Relaxed crystal structures

Sc5B4N3 (P-3m1), relaxed in r2SCAN:
{"group": "P-3m1", "cell": {"a": 3.157, "c": 14.895}, "sites": [["Sc", "1a", 0, 0, 0], ["Sc", "2c", 0, 0, 0.2409], ["Sc", "2d", "1/3", "2/3", 0.5863], ["B", "2d", "1/3", "2/3", 0.1163], ["B", "2d", "1/3", "2/3", 0.8818], ["N", "2d", "1/3", "2/3", 0.3241], ["N", "1b", 0, 0, 0.5]]}

NaSc4B4O2N (P-3m1), relaxed in r2SCAN:
{"group": "P-3m1", "cell": {"a": 3.141, "c": 15.2}, "sites": [["Na", "1b", 0, 0, 0.5], ["Sc", "2d", "1/3", "2/3", 0.084], ["Sc", "2d", "1/3", "2/3", 0.3226], ["B", "2c", 0, 0, 0.2058], ["B", "2d", "1/3", "2/3", 0.7993], ["N", "1a", 0, 0, 0], ["O", "2d", "1/3", "2/3", 0.6046]]}

KSc4B4O2N (P-3m1), relaxed in r2SCAN:
{"group": "P-3m1", "cell": {"a": 3.156, "c": 15.934}, "sites": [["K", "1b", 0, 0, 0.5], ["Sc", "2d", "1/3", "2/3", 0.08], ["Sc", "2d", "1/3", "2/3", 0.3075], ["B", "2c", 0, 0, 0.1961], ["B", "2d", "1/3", "2/3", 0.8089], ["N", "1a", 0, 0, 0], ["O", "2d", "1/3", "2/3", 0.6235]]}

Sc5MgB4N4 (R-3m), relaxed in r2SCAN:
{"group": "R-3m", "cell": {"a": 3.165, "c": 52.453}, "sites": [["Mg", "3b", 0, 0, 0.5], ["Sc", "3a", 0, 0, 0], ["Sc", "6c", 0, 0, 0.0703], ["Sc", "6c", 0, 0, 0.2128], ["B", "6c", 0, 0, 0.3662], ["B", "6c", 0, 0, 0.3002], ["N", "6c", 0, 0, 0.4242], ["N", "6c", 0, 0, 0.1408]]}

NaSc4B4O2N (P-3m1), relaxed in r2SCAN:
{"group": "P-3m1", "cell": {"a": 3.151, "c": 30.159}, "sites": [["Na", "2d", "1/3", "2/3", 0.4105], ["Sc", "1a", 0, 0, 0], ["Sc", "2c", 0, 0, 0.1171], ["Sc", "2c", 0, 0, 0.2352], ["Sc", "2d", "1/3", "2/3", 0.6787], ["Sc", "1b", 0, 0, 0.5], ["B", "2d", "1/3", "2/3", 0.0583], ["B", "2d", "1/3", "2/3", 0.9417], ["B", "2d", "1/3", "2/3", 0.1742], ["B", "2d", "1/3", "2/3", 0.8246], ["N", "2d", "1/3", "2/3", 0.2775], ["O", "2c", 0, 0, 0.3577], ["O", "2d", "1/3", "2/3", 0.5367]]}

Sc4MgB4ON2 (P-3m1), relaxed in r2SCAN:
{"group": "P-3m1", "cell": {"a": 3.148, "c": 29.529}, "sites": [["Mg", "2d", "1/3", "2/3", 0.4197], ["Sc", "1a", 0, 0, 0], ["Sc", "2c", 0, 0, 0.1195], ["Sc", "2c", 0, 0, 0.2398], ["Sc", "2d", "1/3", "2/3", 0.6727], ["Sc", "1b", 0, 0, 0.5], ["B", "2d", "1/3", "2/3", 0.0596], ["B", "2d", "1/3", "2/3", 0.9405], ["B", "2d", "1/3", "2/3", 0.178], ["B", "2d", "1/3", "2/3", 0.8208], ["N", "2d", "1/3", "2/3", 0.2839], ["O", "2c", 0, 0, 0.3662], ["N", "2d", "1/3", "2/3", 0.5442]]}

Sc4MgB4ON2 (R-3m), no spin, relaxed in r2SCAN:
{"group": "R-3m", "cell": {"a": 3.168, "c": 90.039}, "sites": [["Mg", "6c", 0, 0, 0.1411], ["Sc", "3a", 0, 0, 0], ["Sc", "6c", 0, 0, 0.0392], ["Sc", "6c", 0, 0, 0.0787], ["Sc", "6c", 0, 0, 0.4408], ["Sc", "3b", 0, 0, 0.5], ["B", "6c", 0, 0, 0.3528], ["B", "6c", 0, 0, 0.3138], ["B", "6c", 0, 0, 0.392], ["B", "6c", 0, 0, 0.2751], ["N", "6c", 0, 0, 0.2405], ["N", "6c", 0, 0, 0.1812], ["O", "6c", 0, 0, 0.1192]]}

Sc4MgB4ON2 (R-3m), relaxed in r2SCAN:
{"group": "R-3m", "cell": {"a": 3.167, "c": 90.04}, "sites": [["Mg", "6c", 0, 0, 0.1411], ["Sc", "3a", 0, 0, 0], ["Sc", "6c", 0, 0, 0.0392], ["Sc", "6c", 0, 0, 0.0787], ["Sc", "6c", 0, 0, 0.4408], ["Sc", "3b", 0, 0, 0.5], ["B", "6c", 0, 0, 0.3528], ["B", "6c", 0, 0, 0.3138], ["B", "6c", 0, 0, 0.392], ["B", "6c", 0, 0, 0.2751], ["N", "6c", 0, 0, 0.2405], ["N", "6c", 0, 0, 0.1812], ["O", "6c", 0, 0, 0.1192]]}

CaSc4B4ON2 (P-3m1), relaxed in r2SCAN:
{"group": "P-3m1", "cell": {"a": 3.182, "c": 30.434}, "sites": [["Ca", "2d", "1/3", "2/3", 0.4117], ["Sc", "1a", 0, 0, 0], ["Sc", "2c", 0, 0, 0.1156], ["Sc", "2c", 0, 0, 0.2318], ["Sc", "2d", "1/3", "2/3", 0.6839], ["Sc", "1b", 0, 0, 0.5], ["B", "2d", "1/3", "2/3", 0.0576], ["B", "2d", "1/3", "2/3", 0.9425], ["B", "2d", "1/3", "2/3", 0.1721], ["B", "2d", "1/3", "2/3", 0.8266], ["N", "2d", "1/3", "2/3", 0.2748], ["O", "2c", 0, 0, 0.3546], ["N", "2d", "1/3", "2/3", 0.5423]]}

LiSc4B4O2N (P-3m1), relaxed in PBEsol:
{"group": "P-3m1", "cell": {"a": 3.119, "c": 28.839}, "sites": [["Li", "2d", "1/3", "2/3", 0.4162], ["Sc", "1a", 0, 0, 0], ["Sc", "2c", 0, 0, 0.1211], ["Sc", "2c", 0, 0, 0.2434], ["Sc", "2d", "1/3", "2/3", 0.6672], ["Sc", "1b", 0, 0, 0.5], ["B", "2d", "1/3", "2/3", 0.0603], ["B", "2d", "1/3", "2/3", 0.9398], ["B", "2d", "1/3", "2/3", 0.1802], ["B", "2d", "1/3", "2/3", 0.8188], ["N", "2d", "1/3", "2/3", 0.2871], ["O", "2c", 0, 0, 0.3708], ["O", "2d", "1/3", "2/3", 0.5384]]}

LiCaSc8B8O3N3 (P3m1), relaxed in PBEsol:
{"group": "P3m1", "cell": {"a": 3.144, "c": 29.501}, "sites": [["Sc", "1a", 0, 0, 0], ["B", "1b", "1/3", "2/3", 0.0588], ["B", "1c", "2/3", "1/3", 0.0587], ["Sc", "1a", 0, 0, 0.118], ["B", "1b", "1/3", "2/3", 0.1758], ["B", "1c", "2/3", "1/3", 0.1768], ["Sc", "1a", 0, 0, 0.2368], ["N", "1b", "1/3", "2/3", 0.2807], ["Sc", "1c", "2/3", "1/3", 0.3229], ["O", "1a", 0, 0, 0.3635], ["Ca", "1b", "1/3", "2/3", 0.4205], ["N", "1c", "2/3", "1/3", 0.4687], ["Sc", "1a", 0, 0, 0.5101], ["O", "1b", "1/3", "2/3", 0.5508], ["Li", "1c", "2/3", "1/3", 0.5865], ["O", "1a", 0, 0, 0.6412], ["Sc", "1b", "1/3", "2/3", 0.674], ["N", "1c", "2/3", "1/3", 0.7213], ["Sc", "1a", 0, 0, 0.7619], ["B", "1b", "1/3", "2/3", 0.8236], ["B", "1c", "2/3", "1/3", 0.8247], ["Sc", "1a", 0, 0, 0.8819], ["B", "1b", "1/3", "2/3", 0.9413], ["B", "1c", "2/3", "1/3", 0.9413]]}

CaSc4B4ON2 (P-3m1), relaxed in PBEsol:
{"group": "P-3m1", "cell": {"a": 3.159, "c": 30.233}, "sites": [["Ca", "2d", "1/3", "2/3", 0.4118], ["Sc", "1a", 0, 0, 0], ["Sc", "2d", "1/3", "2/3", 0.9166], ["Sc", "2d", "1/3", "2/3", 0.7997], ["Sc", "2d", "1/3", "2/3", 0.6838], ["Sc", "1b", 0, 0, 0.5], ["B", "2c", 0, 0, 0.1432], ["B", "2d", "1/3", "2/3", 0.144], ["B", "2c", 0, 0, 0.2567], ["B", "2d", "1/3", "2/3", 0.2585], ["N", "2d", "1/3", "2/3", 0.043], ["O", "2c", 0, 0, 0.3544], ["N", "2d", "1/3", "2/3", 0.5423]]}

Sc4AlB4N3 (R-3m), relaxed in PBEsol:
{"group": "R-3m", "cell": {"a": 3.136, "c": 88.753}, "sites": [["Al", "6c", 0, 0, 0.1406], ["Sc", "3a", 0, 0, 0], ["Sc", "6c", 0, 0, 0.0394], ["Sc", "6c", 0, 0, 0.0797], ["Sc", "6c", 0, 0, 0.4425], ["Sc", "3b", 0, 0, 0.5], ["B", "6c", 0, 0, 0.3529], ["B", "6c", 0, 0, 0.3137], ["B", "6c", 0, 0, 0.392], ["B", "6c", 0, 0, 0.2749], ["N", "6c", 0, 0, 0.2408], ["N", "6c", 0, 0, 0.1827], ["N", "6c", 0, 0, 0.1207]]}

Sc4MgB4ON2 (P3m1), relaxed in r2SCAN:
{"group": "P3m1", "cell": {"a": 3.165, "c": 29.929}, "sites": [["Sc", "1a", 0, 0, 0], ["B", "1b", "1/3", "2/3", 0.0586], ["B", "1c", "2/3", "1/3", 0.0586], ["Sc", "1a", 0, 0, 0.1178], ["B", "1b", "1/3", "2/3", 0.1752], ["B", "1c", "2/3", "1/3", 0.1764], ["Sc", "1a", 0, 0, 0.2369], ["N", "1b", "1/3", "2/3", 0.2791], ["Sc", "1c", "2/3", "1/3", 0.3229], ["N", "1a", 0, 0, 0.3664], ["Sc", "1b", "1/3", "2/3", 0.4099], ["O", "1c", "2/3", "1/3", 0.4456], ["Mg", "1c", "2/3", "1/3", 0.5106], ["O", "1b", "1/3", "2/3", 0.5341], ["Mg", "1b", "1/3", "2/3", 0.5996], ["N", "1a", 0, 0, 0.6336], ["Sc", "1c", "2/3", "1/3", 0.6766], ["N", "1b", "1/3", "2/3", 0.721], ["Sc", "1a", 0, 0, 0.763], ["B", "1b", "1/3", "2/3", 0.8248], ["B", "1c", "2/3", "1/3", 0.8236], ["Sc", "1a", 0, 0, 0.8821], ["B", "1b", "1/3", "2/3", 0.9413], ["B", "1c", "2/3", "1/3", 0.9414]]}

Sc4MgB4ON2 (P-3m1), relaxed in r2SCAN:
{"group": "P-3m1", "cell": {"a": 3.14, "c": 14.841}, "sites": [["Mg", "1a", 0, 0, 0], ["Sc", "2c", 0, 0, 0.2349], ["Sc", "2d", "1/3", "2/3", 0.5939], ["B", "2d", "1/3", "2/3", 0.1186], ["B", "2d", "1/3", "2/3", 0.8802], ["N", "2d", "1/3", "2/3", 0.3294], ["O", "1b", 0, 0, 0.5]]}

Sc4MgB4ON2 (R3m), relaxed in r2SCAN:
{"group": "R3m", "cell": {"a": 3.162, "c": 45.192}, "sites": [["Sc", "3a", 0, 0, 0], ["Sc", "3a", 0, 0, 0.0789], ["Sc", "3a", 0, 0, 0.9209], ["Sc", "3a", 0, 0, 0.8027], ["Mg", "3a", 0, 0, 0.203], ["B", "3a", 0, 0, 0.3718], ["B", "3a", 0, 0, 0.7059], ["B", "3a", 0, 0, 0.2943], ["B", "3a", 0, 0, 0.6285], ["N", "3a", 0, 0, 0.4409], ["N", "3a", 0, 0, 0.5595], ["O", "3a", 0, 0, 0.1604]]}

CaSc4B4ON2 (P3m1), relaxed in r2SCAN:
{"group": "P3m1", "cell": {"a": 3.183, "c": 30.333}, "sites": [["Sc", "1a", 0, 0, 0], ["Sc", "1a", 0, 0, 0.1162], ["Sc", "1a", 0, 0, 0.2322], ["Sc", "1a", 0, 0, 0.3491], ["Sc", "1a", 0, 0, 0.8807], ["Sc", "1b", "1/3", "2/3", 0.4326], ["Sc", "1b", "1/3", "2/3", 0.6986], ["Sc", "1c", "2/3", "1/3", 0.517], ["Ca", "1a", 0, 0, 0.6108], ["Ca", "1c", "2/3", "1/3", 0.7927], ["B", "1b", "1/3", "2/3", 0.0585], ["B", "1b", "1/3", "2/3", 0.174], ["B", "1b", "1/3", "2/3", 0.29], ["B", "1b", "1/3", "2/3", 0.9443], ["B", "1c", "2/3", "1/3", 0.0586], ["B", "1c", "2/3", "1/3", 0.1741], ["B", "1c", "2/3", "1/3", 0.2888], ["B", "1c", "2/3", "1/3", 0.9433], ["O", "1a", 0, 0, 0.742], ["O", "1b", "1/3", "2/3", 0.5598], ["N", "1a", 0, 0, 0.4784], ["N", "1b", "1/3", "2/3", 0.8433], ["N", "1c", "2/3", "1/3", 0.3915], ["N", "1c", "2/3", "1/3", 0.6611]]}
